Relaxed structures: amorphous SiO2/HfO2 with an oxide layer of 75% Ge and 25% Sn

Each slab has the added oxide between SiO2 below and HfO2 above. Learned potentials melted, quenched and relaxed it. DFT then relaxed only its middle, for up to 12 steps.

A slab (Ge6Hf24O112Si24Sn2), relaxed in r2SCAN:
168
Lattice="10.5 0 0 0 10.5 0 0 0 29" pbc="T T F"
O 8.124 0.929 5.108
O 9.106 3.44 5.309
O 7.974 6.078 5.252
O 7.489 8.835 5.325
O 5.513 0.102 5.421
O 0.269 1.223 5.38
Si 9.298 1.867 5.746
Si 7.098 10.354 5.77
O 2.879 0.58 5.92
O 4.642 2.486 6.013
Si 8.251 4.642 6.03
O 5.643 7.14 6.045
Si 7.268 7.373 6.005
O 6.774 4.021 6.23
O 1.047 9.253 6.185
Si 1.318 0.357 6.301
Si 4.408 0.924 6.305
O 4.247 4.987 6.267
O 2.831 7.26 6.364
Si 5.257 3.793 6.699
Si 4.265 6.544 6.687
Si 1.547 7.996 7.091
O 7.22 0.104 7.382
O 9.171 1.807 7.366
O 9.016 5.047 7.42
O 0.276 7.023 7.373
O 8.074 7.434 7.439
O 1.049 0.831 7.837
O 4.71 0.629 7.895
Si 9.333 6.546 7.994
O 5.75 8.758 8.198
O 5.366 3.629 8.312
O 4.401 6.579 8.309
Si 6.03 10.327 8.435
Si 10.263 1.562 8.519
O 2.059 8.61 8.498
O 2.837 3.448 8.872
O 0.217 3.003 9.064
Si 5.287 7.613 9.223
Si 4.316 3.84 9.532
O 9.565 0.672 9.638
O 9.187 6.56 9.617
Si 1.575 3.16 9.891
O 6.264 0.075 10.002
O 6.619 7.114 9.989
Si 2.603 8.416 10.007
O 4.2 8.247 10.229
O 3.908 5.192 10.412
O 8.731 8.898 10.525
O 5.128 2.986 10.642
O 1.937 7.065 10.611
Si 8.137 7.381 10.57
O 1.755 1.828 10.793
O 1.416 4.467 10.821
O 2.239 9.75 10.78
Si 9.234 10.371 10.988
Si 2.489 5.64 11.098
Si 6.483 0.052 11.622
Si 1.591 0.44 11.622
O 8.022 0.52 11.834
O 0.055 10.491 11.906
Si 5.389 2.766 12.218
O 8.027 6.98 12.153
O 5.521 1.157 12.295
O 6.227 9.106 12.302
O 2.61 5.689 12.726
O 4.133 3.52 12.922
O 2.345 0.648 13.004
O 6.58 3.512 13.059
Ge 6.875 7.762 13.252
Si 3.068 4.475 13.673
O 5.601 6.638 13.738
O 3.678 8.877 14.03
O 9.532 4.66 14.185
Ge 3.31 0.034 14.305
O 2.14 3.322 14.261
Sn 5.89 4.527 14.607
O 4.542 1.18 14.739
O 7.583 8.429 14.695
O 3.935 5.189 14.886
O 10.309 1.636 15.2
Hf 0.382 3.51 15.238
Hf 4.074 7.371 15.179
O 0.671 8.616 15.225
Si 8.845 5.303 15.471
O 7.269 5.533 15.474
O 1.169 5.564 15.56
O 2.364 0.459 15.759
O 9.339 6.792 16.038
Hf 0.257 10.396 16.018
Hf 3.537 2.29 16.064
Ge 0.84 7.126 16.181
O 5.347 3.416 16.252
Ge 8.178 8.191 16.348
O 5.277 8.074 16.443
O 9.273 4.137 16.555
O 2.658 7.621 16.592
O 9.027 9.65 16.616
O 1.774 3.074 16.762
O 7.337 7.636 17.812
O 0.935 10.236 17.944
O 3.907 2.04 17.989
O 0.553 7.466 17.961
O 6.599 10.138 17.98
Ge 5.666 8.643 18.096
O 7.222 4.83 18.31
O 4.02 9.561 18.309
O 3.806 4.695 18.414
Hf 2.238 8.658 18.39
Hf 5.618 3.506 18.484
Hf 9.034 3.696 18.509
O 0.413 4.793 18.461
O 7.599 2.293 18.601
Hf 1.978 3.465 18.723
O 10.467 2.31 18.82
O 5.372 7.235 19.319
Sn 7.188 0.612 19.642
Hf 0.446 0.64 19.724
Hf 3.95 0.712 19.689
Hf 0.318 6.279 19.727
Hf 7.344 6.328 19.651
O 2.523 7.115 19.659
O 9.09 7.224 19.847
O 2.208 1.866 19.92
O 5.499 2.03 19.883
Ge 3.858 5.87 19.872
O 9.065 10.414 20.11
O 9.041 4.756 20.218
O 5.478 4.874 20.209
O 2.097 9.841 20.172
O 2.213 4.786 20.3
O 5.589 9.983 20.308
O 3.846 0.716 21.848
O 0.346 0.709 21.852
O 7.346 0.716 21.85
O 0.35 5.959 21.855
O 3.847 5.967 21.853
O 7.346 5.968 21.855
O 0.348 3.433 22.046
O 3.847 3.441 22.049
O 7.35 3.442 22.043
O 0.347 8.683 22.037
O 7.346 8.69 22.049
O 3.848 8.69 22.05
Hf 2.097 4.554 22.338
Hf 5.598 4.559 22.334
Hf 9.101 4.557 22.337
Hf 2.096 9.803 22.33
Hf 5.596 9.807 22.335
Hf 9.098 9.805 22.331
Hf 0.346 1.966 23.436
Hf 3.846 1.968 23.434
Hf 7.347 1.972 23.433
Hf 0.347 7.22 23.435
Hf 3.846 7.218 23.439
Hf 7.346 7.222 23.44
O 2.096 0.673 23.802
O 5.594 0.678 23.805
O 9.096 0.675 23.803
O 2.1 5.926 23.809
O 5.595 5.928 23.808
O 9.097 5.928 23.808
O 2.095 3.115 23.866
O 5.599 3.119 23.858
O 9.097 3.118 23.863
O 2.092 8.368 23.861
O 5.597 8.37 23.867
O 9.101 8.37 23.859

A slab (Ge6Hf24O112Si24Sn2), relaxed in r2SCAN:
168
Lattice="10.5 0 0 0 10.5 0 0 0 29" pbc="T T F"
O 4.651 5.591 5.236
O 7.371 4.934 5.264
O 1.428 1.684 5.511
O 9.384 2.866 5.506
O 2.756 3.813 5.472
O 6.246 7.569 5.451
O 9.777 0.232 5.776
Si 6.162 5.963 5.753
O 4.251 1.66 5.938
Si 10.389 1.69 6.08
O 6.855 2.518 6.116
Si 8.045 3.649 6.093
Si 3.29 5.213 6.055
O 2.093 6.323 6.067
O 6.211 10.37 6.077
Si 2.782 2.344 6.16
O 8.3 8.687 6.224
O 0.492 8.458 6.414
Si 6.706 8.83 6.397
Si 5.757 1.38 6.551
Si 9.676 9.382 6.66
Si 1.117 7.121 7.106
O 6.214 5.723 7.359
O 8.59 4.231 7.532
O 3.717 4.89 7.585
O 10.267 6.33 7.592
O 10.495 1.789 7.711
O 2.528 2.356 7.779
O 6.161 8.542 7.894
O 5.701 1.542 8.164
O 9.468 9.701 8.23
O 0.676 4.146 8.396
Si 9.78 4.975 8.358
Si 5.046 5.304 8.391
O 2.06 7.514 8.377
Si 1.121 2.605 8.553
O 5.388 3.983 9.241
O 4.072 9.093 9.151
O 1.429 9.886 9.207
O 4.91 6.613 9.336
Si 5.416 8.17 9.27
Si 6.075 2.522 9.379
O 7.675 2.782 9.407
Si 2.527 8.69 9.408
Si 10.341 9.7 9.561
O 8.999 5.133 9.793
O 1.149 2.148 10.105
O 10.164 8.293 10.336
O 9.749 0.404 10.45
Si 8.288 3.834 10.482
O 6.376 8.415 10.559
O 5.742 1.953 10.876
O 2.534 8.325 10.987
Si 10.385 1.725 11.075
O 9.492 3.042 11.176
O 7.121 4.084 11.592
O 0.367 6.261 11.924
Si 10.24 7.759 11.873
O 2.512 0.34 12.019
Ge 7.157 8.493 12.129
Si 6.214 2.832 12.177
Si 2.288 9.233 12.321
O 7.712 10.162 12.302
O 8.683 7.629 12.372
O 0.249 1.436 12.627
O 1.837 3.591 12.675
O 0.734 8.802 12.706
Ge 1.932 1.798 12.889
O 4.833 3.331 12.859
O 7.132 2.109 13.333
Sn 0.474 4.865 13.271
O 3.386 8.816 13.439
O 6.098 8.021 13.455
O 9.18 4.112 13.637
Ge 7.432 0.436 13.835
O 2.817 1.773 14.337
Ge 4.841 8.999 14.415
O 5.884 10.488 14.501
Sn 4.624 3.817 14.715
O 6.487 4.791 14.689
Si 8.136 4.438 14.811
O 8.791 0.199 14.923
O 3.233 5.253 14.871
O 0.698 5.964 14.908
O 8.473 6.067 15.176
O 4.76 7.35 15.368
O 10.346 8.51 15.718
O 0.848 0.413 15.778
Ge 10.002 6.805 15.843
O 4.01 9.714 15.907
Si 9.957 10.102 15.925
Hf 6.631 6.654 16.048
Hf 2.759 0.865 16.121
O 8.286 3.499 16.083
Si 3.69 6.275 16.075
O 4.308 2.539 16.179
O 7.774 8.249 16.217
O 4.779 5.289 16.826
O 2.923 7.133 17.226
O 9.936 6.16 17.465
O 9.343 10.319 17.487
O 7.122 5.525 17.635
O 2.358 2.194 17.752
O 5.956 7.746 17.797
O 2.654 10.141 17.85
O 6.023 10.342 17.915
O 10.026 2.915 18.024
Hf 4.226 3.501 18.034
Hf 7.635 9.11 18.002
O 6.202 2.891 18.072
Hf 8.04 3.716 18.07
O 2.395 4.608 18.082
Hf 4.287 8.992 18.058
Ge 1.073 3.499 18.635
Hf 6.174 6.303 19.321
Hf 2.556 6.358 19.267
O 8.021 7.601 19.317
Hf 2.566 0.858 19.432
Hf 9.754 1.017 19.351
Hf 6.194 1.243 19.389
Hf 9.754 6.529 19.429
O 4.294 2.119 19.501
O 8.048 2.181 19.486
O 0.978 7.472 19.477
O 4.23 7.467 19.493
O 4.625 4.909 19.642
O 0.699 4.905 19.784
O 7.997 4.979 19.812
O 4.342 10.111 19.818
O 0.817 10.269 19.842
O 7.967 10.25 19.774
O 1.027 2.246 19.892
O 2.668 0.831 21.468
O 6.163 0.829 21.462
O 9.672 0.832 21.46
O 2.669 6.079 21.464
O 6.166 6.08 21.464
O 9.669 6.083 21.462
O 2.667 3.557 21.658
O 6.164 3.559 21.653
O 9.666 3.561 21.655
O 2.669 8.806 21.656
O 6.165 8.808 21.66
O 9.668 8.812 21.656
Hf 0.916 4.677 21.948
Hf 4.415 4.678 21.949
Hf 7.915 4.678 21.948
Hf 0.92 9.928 21.949
Hf 7.917 9.926 21.947
Hf 4.416 9.927 21.953
Hf 2.666 2.093 23.05
Hf 6.165 2.092 23.043
Hf 9.666 2.091 23.043
Hf 2.667 7.342 23.047
Hf 6.166 7.341 23.048
Hf 9.668 7.344 23.044
O 0.917 0.803 23.419
O 4.417 0.804 23.422
O 7.917 0.802 23.413
O 0.917 6.054 23.416
O 4.416 6.052 23.419
O 7.918 6.053 23.416
O 0.914 3.244 23.473
O 4.416 3.245 23.475
O 7.913 3.242 23.469
O 0.917 8.495 23.474
O 4.415 8.494 23.48
O 7.917 8.493 23.473

A slab (Ge6Hf24O112Si24Sn2), relaxed in r2SCAN:
168
Lattice="10.5 0 0 0 10.5 0 0 0 29" pbc="T T F"
O 0.847 8.879 5.092
O 0.932 1.259 5.307
O 0.265 6.257 5.418
O 2.784 7.264 5.434
Si 1.23 7.497 5.862
Si 0.783 10.255 5.943
O 1.045 3.868 6.012
O 5.348 8.243 6.044
O 8.918 4.305 6.081
O 4.71 5.647 6.172
Si 10.377 4.962 6.325
Si 4.135 7.156 6.291
Si 1.398 2.364 6.436
O 9.794 10.191 6.539
O 8.168 1.87 6.662
O 2.973 2.084 6.738
O 4.761 0.127 6.828
O 6.418 3.913 6.859
Si 7.937 3.423 7.035
O 7.31 9.97 7.044
O 2.071 10.156 6.961
Si 5.804 9.42 7.112
Si 8.584 0.428 7.286
Si 3.33 0.616 7.367
Si 5.347 4.935 7.487
O 1.03 7.616 7.491
O 0.608 2.029 7.817
O 3.703 7.353 7.849
O 10.328 5.417 7.888
O 4.253 4.157 8.396
O 5.888 6.121 8.509
O 8.192 3.64 8.609
O 5.713 8.797 8.616
Si 0.256 6.779 8.656
O 9.165 0.664 8.808
Si 4.938 7.411 8.906
O 3.46 0.611 8.975
Si 0.006 1.501 9.225
O 9.521 7.647 9.376
O 2.429 2.867 9.923
Si 3.868 3.662 9.866
O 1.311 6.491 9.863
Si 8.618 3.448 10.113
O 1.093 0.689 10.151
O 10.031 2.685 10.188
Si 3.256 1.477 10.293
O 4.675 2.345 10.425
O 4.511 7.305 10.465
O 7.364 2.608 10.687
O 3.883 4.835 10.9
Si 9.28 8.262 10.899
O 8.873 4.785 11.009
O 1.793 8.826 11.114
O 9.852 9.755 11.141
Si 1.366 7.263 11.301
O 7.731 8.558 11.371
Si 0.905 10.149 11.419
Si 4.06 6.238 11.613
O 3.053 0.652 11.671
O 10.296 7.318 11.82
O 2.577 6.637 12.183
Si 7.202 2.339 12.265
O 5.385 9.337 12.347
O 7.083 0.733 12.45
Si 6.983 9.586 12.426
Si 8.893 4.541 12.624
O 5.154 5.944 12.764
O 8.59 2.943 12.882
O 6.057 3.333 12.91
O 0.972 0.065 13.001
O 7.668 5.401 13.242
Sn 4.01 10.424 13.198
O 10.278 4.862 13.376
Si 6.15 4.879 13.499
O 7.565 9.124 13.878
O 2.961 9.103 14.189
O 4.476 1.466 14.339
Ge 0.37 10.11 14.588
O 10.45 8.39 14.772
O 9.389 0.453 14.877
Ge 10.26 4.622 15.112
O 5.917 4.84 15.096
O 4.194 6.794 15.209
Ge 7.046 9.448 15.487
O 5.279 9.48 15.461
O 9.3 3.288 15.64
Ge 3.827 8.439 15.555
O 1.374 4.404 15.653
O 9.398 5.963 15.816
O 1.397 0.187 15.881
Ge 9.537 7.645 16.064
Sn 4.537 1.969 16.182
Ge 4.686 5.472 16.239
O 3.943 3.863 16.335
O 7.754 8.027 16.321
O 7.381 0.334 16.5
Hf 9.248 1.569 16.525
O 3.008 8.6 17.069
O 2.872 1.916 17.24
Hf 2.033 3.906 17.445
O 3.175 5.785 17.561
O 10.342 7.917 17.581
O 5.611 5.874 17.715
O 9.997 0.096 17.851
Hf 1.572 0.445 17.877
O 5.504 1.747 17.878
O 0.475 2.369 17.852
O 8.182 2.065 18.221
O 0.803 5.427 18.222
Hf 1.789 7.28 18.195
O 5.55 9.137 18.28
Hf 6.863 7.383 18.407
Hf 7.062 0.27 18.676
O 8.171 6 18.853
O 8.068 8.893 18.853
O 1.603 9.179 18.938
O 3.219 0.521 19.329
O 3.145 3.807 19.288
Hf 4.399 5.532 19.494
Hf 9.95 9.297 19.496
Hf 9.701 1.977 19.6
Hf 4.394 2.213 19.588
Hf 9.878 5.62 19.608
Hf 4.041 9.204 19.593
O 3.199 7.281 19.689
O 8.481 0.404 20.099
O 5.638 0.465 20.123
O 0.552 0.552 20.09
O 10.478 3.796 20.132
O 5.565 3.898 20.071
O 5.752 7.167 20.062
O 0.284 7.362 20.069
O 4.448 2.137 21.721
O 9.695 2.135 21.717
O 4.443 5.629 21.723
O 9.692 5.629 21.724
O 4.446 9.128 21.724
O 9.694 9.126 21.723
O 1.72 2.132 21.918
O 6.972 2.13 21.913
O 1.718 5.631 21.926
O 6.969 5.629 21.92
O 1.72 9.128 21.921
O 6.97 9.129 21.918
Hf 0.608 0.38 22.204
Hf 5.858 0.38 22.206
Hf 0.605 3.88 22.21
Hf 5.854 3.879 22.206
Hf 0.605 7.38 22.213
Hf 5.855 7.378 22.207
Hf 3.192 2.131 23.305
Hf 8.442 2.131 23.301
Hf 3.191 5.629 23.309
Hf 8.44 5.628 23.308
Hf 3.191 9.128 23.308
Hf 8.44 9.128 23.305
O 2.045 0.381 23.731
O 4.486 0.382 23.676
O 7.295 0.382 23.731
O 9.734 0.382 23.671
O 2.043 3.878 23.737
O 4.483 3.879 23.679
O 7.293 3.878 23.731
O 9.734 3.879 23.681
O 2.042 7.382 23.741
O 4.483 7.379 23.678
O 7.292 7.38 23.733
O 9.732 7.38 23.683
